Relaxed surfaces of HfZr5N8 (P21/m)

Miller indices refer to the conventional cell with roughly a = 9.8 Å, b = 3.3 Å, c = 10.8 Å, beta = 90.0°. A slab's termination, or an adsorbate's site, needn't be the most stable one. Unless it was free, the lattice is the bulk crystal's, which may come from another functional.

A (100) slab (4 Hf, 32 N and 20 Zr atoms), relaxed in r2SCAN with the first 32 atoms held:
56
Lattice="3.2728 0 0 0 10.8091 0 0 0 34.9361" pbc="T T F"
Zr 0.818 1.593 12.363
N 2.455 3.082 12.438
Zr 2.455 7.014 12.74
N 0.818 8.509 12.675
N 0.818 5.615 13.608
N 0.818 0.315 13.999
Zr 2.455 9.808 13.964
Zr 2.455 4.071 14.334
N 2.455 7.852 14.943
N 0.818 2.984 15.077
Zr 0.818 6.765 15.686
N 2.455 10.522 16.021
Zr 0.818 1.029 16.056
N 2.455 5.221 16.412
N 2.455 2.327 17.345
Zr 0.818 3.823 17.28
N 0.818 7.754 17.582
Zr 2.455 9.244 17.656
N 0.818 10.641 18.524
N 0.818 5.131 18.892
Zr 2.455 6.446 18.858
Hf 2.455 1.366 19.229
N 0.818 2.456 19.943
N 2.455 8.408 19.857
Hf 0.818 9.498 20.571
Zr 0.818 4.418 20.941
N 2.455 5.734 20.907
N 2.455 0.223 21.276
Zr 0.818 1.621 22.143
N 2.455 3.11 22.218
Zr 2.455 7.041 22.52
N 0.818 8.537 22.455
N 2.455 2.52 7.594
Zr 0.818 3.562 8.067
N 0.818 5.667 8.441
N 0.818 10.796 9.043
Zr 2.455 6.587 9.237
Hf 2.455 1.163 9.269
N 0.818 2.765 10.007
N 2.455 8.361 10.171
Hf 0.818 9.544 10.669
N 2.455 5.633 11.071
Zr 0.818 4.358 11.312
N 2.455 0.32 11.517
N 0.818 5.788 23.378
Zr 2.455 9.803 23.592
N 0.818 0.273 23.837
Zr 2.455 4.195 24.244
N 0.818 3.012 24.766
N 2.455 8.262 24.938
Zr 0.818 1.236 25.676
Zr 0.818 6.652 25.676
N 2.455 5.456 25.88
N 2.455 0.357 26.509
Zr 2.455 9.07 26.876
N 0.818 8.032 27.359

A (10-1) slab (4 Hf, 32 N and 20 Zr atoms), relaxed in r2SCAN:
56
Lattice="3.2728 0 0 0 14.5564 0 0 0 30.2192" pbc="T T F"
N 2.455 3.594 7.618
Hf 2.455 1.717 8.432
Zr 0.818 4.64 8.439
N 2.455 6.293 8.846
N 2.455 14.194 8.938
Zr 0.818 7.812 9.275
N 2.455 9.217 9.256
N 0.818 1.962 9.544
Zr 2.455 11.071 10.109
Zr 0.818 14.231 10.244
N 0.818 4.475 10.519
N 0.818 12.135 10.731
Zr 2.455 5.463 11.33
N 0.818 7.369 11.29
N 2.455 0.809 11.621
Zr 0.818 2.535 11.652
N 2.455 10.403 12.057
Zr 2.455 8.329 12.423
N 2.455 3.61 12.457
Zr 0.818 11.378 12.961
N 2.455 6.309 13.423
N 0.818 13.424 13.5
Zr 2.455 0.2 13.603
N 0.818 8.803 13.969
N 0.818 1.828 14.168
Zr 2.455 3.393 14.493
Hf 0.818 6.556 14.701
N 2.455 11.425 14.755
N 0.818 4.587 15.464
Hf 2.455 9.456 15.518
Zr 0.818 12.62 15.726
N 2.455 14.184 16.051
N 2.455 7.21 16.25
Zr 0.818 1.256 16.616
N 2.455 2.588 16.719
N 0.818 9.703 16.796
Zr 2.455 4.634 17.258
Zr 0.818 7.683 17.796
N 0.818 12.403 17.762
N 0.818 5.609 18.162
N 0.818 0.647 18.598
Zr 2.455 13.478 18.567
N 2.455 8.643 18.929
Zr 0.818 10.549 18.889
N 2.455 3.877 19.489
N 2.455 11.538 19.7
Zr 2.455 1.781 19.976
Zr 0.818 4.941 20.11
N 2.455 14.051 20.675
Zr 2.455 8.201 20.945
N 0.818 6.795 20.963
N 0.818 1.818 21.281
N 0.818 9.72 21.374
Zr 2.455 11.373 21.78
Hf 0.818 14.295 21.787
N 0.818 12.418 22.602

A (101) slab (4 Hf, 32 N and 20 Zr atoms), relaxed in r2SCAN:
56
Lattice="3.2728 0 0 0 14.5972 0 0 0 30.1725" pbc="T T F"
N 2.455 11.693 7.617
Zr 0.818 10.639 8.427
Zr 2.455 13.608 8.397
N 2.455 8.989 8.846
N 2.455 1.113 8.952
N 2.455 6.1 9.278
Hf 0.818 7.489 9.282
N 0.818 13.379 9.534
Zr 2.455 4.221 10.091
Zr 0.818 1.055 10.251
N 0.818 10.842 10.5
N 0.818 3.162 10.72
N 0.818 7.939 11.263
Zr 2.455 9.847 11.313
Zr 0.818 12.787 11.636
N 2.455 14.503 11.627
N 2.455 4.883 12.039
Zr 2.455 6.959 12.389
N 2.455 11.707 12.448
Zr 0.818 3.898 12.932
N 2.455 8.991 13.385
N 0.818 1.839 13.465
Hf 2.455 0.526 13.591
N 0.818 6.489 13.925
N 0.818 13.521 14.165
Zr 2.455 11.955 14.482
N 2.455 3.838 14.728
Zr 0.818 8.766 14.679
N 0.818 10.759 15.444
Zr 2.455 5.831 15.494
Zr 0.818 2.643 15.69
N 2.455 1.076 16.007
N 2.455 8.108 16.247
Hf 0.818 14.071 16.581
N 2.455 12.758 16.708
N 0.818 5.606 16.788
Zr 2.455 10.7 17.241
N 0.818 2.891 17.725
Zr 0.818 7.638 17.783
N 0.818 9.714 18.133
N 0.818 0.094 18.546
Zr 2.455 1.811 18.536
Zr 0.818 4.75 18.859
N 2.455 6.658 18.909
N 2.455 11.436 19.452
N 2.455 3.755 19.673
Zr 2.455 13.542 19.921
Zr 0.818 10.376 20.081
N 2.455 1.218 20.639
Hf 2.455 7.109 20.891
N 0.818 8.497 20.895
N 0.818 13.484 21.22
N 0.818 5.608 21.327
Zr 2.455 3.958 21.745
Zr 0.818 0.989 21.776
N 0.818 2.904 22.556

A (30-2) slab (8 Hf, 64 N and 40 Zr atoms), relaxed in r2SCAN with the first 46 atoms held:
112
Lattice="3.2728 0 0 0 37.8227 0 0 0 26.1941" pbc="T T F"
N 0.818 36.383 11.028
N 2.455 1.737 11.124
Zr 2.455 34.603 11.444
Zr 0.818 18.889 11.532
N 2.455 20.535 11.512
N 2.455 23.546 11.615
Hf 0.818 12.793 11.693
Zr 0.818 22.232 11.689
Zr 0.818 2.845 11.834
Zr 2.455 25.726 11.788
Zr 0.818 28.774 11.76
Zr 2.455 6.339 11.934
Hf 2.455 15.779 11.929
Zr 2.455 37.619 11.862
N 0.818 5.025 12.007
N 0.818 8.037 12.11
Zr 2.455 9.682 12.091
Zr 0.818 31.791 12.178
N 0.818 26.835 12.499
N 2.455 30.011 12.594
N 0.818 10.996 12.809
N 2.455 32.934 12.829
N 2.455 13.741 13.09
N 0.818 16.342 13.104
N 0.818 0.544 13.328
N 2.455 35.766 13.313
N 2.455 3.29 13.609
N 0.818 19.174 13.588
N 0.818 22.098 13.823
N 2.455 25.274 13.918
Zr 2.455 20.317 14.239
Zr 0.818 4.603 14.327
N 2.455 6.249 14.307
N 2.455 9.261 14.41
Zr 0.818 7.946 14.484
Hf 0.818 36.33 14.488
Zr 2.455 11.441 14.583
Zr 0.818 14.489 14.555
Zr 0.818 26.382 14.629
Hf 2.455 1.493 14.724
Zr 2.455 23.334 14.657
Zr 2.455 29.876 14.728
N 0.818 28.562 14.802
N 0.818 31.574 14.905
Zr 2.455 33.219 14.886
Zr 0.818 17.505 14.973
N 2.455 4.101 7.819
N 0.818 9.789 8.066
N 2.455 25.793 8.111
N 0.818 28.953 8.2
N 0.818 12.845 8.325
N 2.455 16.074 8.342
N 2.455 32.027 8.263
Zr 2.455 10.956 8.621
N 2.455 0.111 8.695
Zr 0.818 4.962 8.685
Zr 0.818 33.212 8.746
Hf 0.818 26.909 8.836
N 2.455 34.959 8.813
Zr 0.818 36.541 8.933
Zr 2.455 2.211 9.019
Zr 2.455 13.991 8.98
Hf 2.455 30.087 8.995
Zr 0.818 16.94 9.165
N 0.818 19.287 9.218
Zr 2.455 20.637 9.319
N 0.818 22.27 9.312
Zr 2.455 24.099 9.264
Zr 0.818 8.276 9.483
N 2.455 6.63 9.626
N 0.818 3.24 9.767
N 2.455 9.458 10.136
N 0.818 25.205 10.21
N 2.455 27.853 10.407
N 0.818 30.535 10.422
N 2.455 12.215 10.595
N 0.818 14.936 10.595
N 0.818 33.446 10.811
N 2.455 17.612 10.93
N 0.818 12.543 15.382
N 2.455 15.705 15.475
N 2.455 18.681 15.644
N 0.818 34.486 15.567
N 0.818 2.11 15.865
N 2.455 37.162 15.918
N 2.455 21.473 16.084
N 2.455 26.866 16.213
N 0.818 4.888 16.37
N 0.818 24.011 16.388
Zr 2.455 9.193 16.827
N 0.818 7.874 16.892
Zr 2.455 5.868 17.079
Hf 0.818 21.904 17.144
Zr 0.818 28.159 17.108
N 2.455 29.739 17.148
Zr 0.818 31.525 17.097
N 2.455 32.774 17.289
Zr 2.455 35.171 17.269
Zr 0.818 0.225 17.446
Zr 0.818 12.403 17.428
N 2.455 11.144 17.534
Zr 2.455 15.731 17.547
Hf 2.455 25.43 17.562
N 0.818 17.288 17.685
Zr 2.455 18.977 17.692
Zr 0.818 3.196 17.804
N 0.818 14.365 17.888
N 2.455 1.441 18.123
N 0.818 36.02 18.133
N 0.818 20.208 18.246
N 0.818 26.403 18.348
N 2.455 4.417 18.429

A (302) slab (8 Hf, 64 N and 40 Zr atoms), relaxed in r2SCAN with the first 45 atoms held:
112
Lattice="3.2728 0 0 0 37.9169 0 0 0 26.1617" pbc="T T F"
N 2.455 5.408 11.086
Zr 2.455 10.385 11.401
N 2.455 24.465 11.457
Zr 0.818 26.11 11.479
N 2.455 21.486 11.595
Hf 0.818 22.788 11.645
Zr 0.818 32.255 11.657
Zr 0.818 4.299 11.794
Zr 2.455 7.36 11.793
Zr 0.818 16.228 11.753
Zr 2.455 19.29 11.752
Hf 2.455 0.801 11.901
Zr 2.455 29.25 11.889
N 0.818 2.103 11.951
Zr 0.818 13.203 12.145
Zr 2.455 35.395 12.067
N 0.818 37.04 12.089
N 0.818 18.181 12.46
N 2.455 14.981 12.58
N 2.455 12.058 12.794
N 0.818 34.081 12.771
N 0.818 28.702 13.086
N 2.455 31.307 13.076
N 2.455 9.215 13.248
N 0.818 6.61 13.258
N 0.818 25.859 13.54
N 2.455 3.836 13.563
N 0.818 22.936 13.754
N 2.455 19.736 13.874
N 2.455 0.877 14.245
Zr 2.455 24.713 14.189
Zr 0.818 2.522 14.267
Zr 0.818 8.667 14.445
N 2.455 35.814 14.383
Hf 0.818 37.116 14.433
Zr 0.818 30.557 14.541
Zr 2.455 33.618 14.54
Zr 0.818 18.627 14.582
Zr 2.455 21.688 14.581
Zr 2.455 5.662 14.677
Hf 2.455 15.129 14.689
N 0.818 16.431 14.739
Zr 2.455 11.806 14.855
N 0.818 13.451 14.877
Zr 0.818 27.532 14.933
N 2.455 3.017 7.807
N 0.818 35.251 8.045
N 2.455 19.253 8.071
N 2.455 12.916 8.232
N 0.818 16.042 8.159
N 2.455 28.936 8.298
N 0.818 32.182 8.284
Zr 2.455 34.08 8.592
Zr 0.818 2.174 8.687
N 2.455 7.041 8.657
Zr 0.818 11.725 8.695
N 2.455 9.982 8.77
Zr 0.818 18.101 8.781
Hf 0.818 8.415 8.891
Zr 2.455 14.893 8.944
Zr 2.455 31.025 8.932
Zr 2.455 4.939 8.983
Zr 0.818 28.064 9.119
Zr 2.455 20.927 9.241
N 0.818 25.71 9.185
N 0.818 22.77 9.303
Hf 2.455 24.369 9.308
Zr 0.818 36.769 9.459
N 2.455 0.499 9.636
N 0.818 3.918 9.729
N 2.455 35.588 10.111
N 0.818 19.827 10.18
N 0.818 14.454 10.416
N 2.455 17.146 10.397
N 0.818 30.087 10.532
N 2.455 32.83 10.544
N 0.818 11.525 10.768
N 0.818 8.548 10.947
N 2.455 27.392 10.89
N 0.818 32.514 15.339
N 2.455 29.331 15.444
N 0.818 10.535 15.525
N 2.455 26.352 15.601
N 0.818 5.042 15.833
N 2.455 7.841 15.899
N 2.455 23.545 16.02
N 2.455 18.114 16.164
N 0.818 2.261 16.316
N 0.818 20.991 16.287
Zr 2.455 35.849 16.766
N 0.818 37.175 16.781
Zr 2.455 1.293 17.03
Hf 0.818 13.499 17.028
Zr 0.818 16.839 17.048
N 2.455 15.24 17.076
Zr 0.818 23.128 17.107
Zr 2.455 9.853 17.232
N 2.455 12.257 17.23
Zr 0.818 6.964 17.414
Zr 0.818 32.65 17.382
Zr 2.455 19.579 17.511
Hf 2.455 29.321 17.485
N 2.455 33.909 17.51
Zr 2.455 26.093 17.647
N 0.818 27.779 17.629
Zr 0.818 3.975 17.755
N 0.818 30.672 17.804
N 2.455 5.733 18.083
N 0.818 8.997 18.096
N 0.818 24.855 18.188
N 0.818 18.578 18.298
N 2.455 2.744 18.374
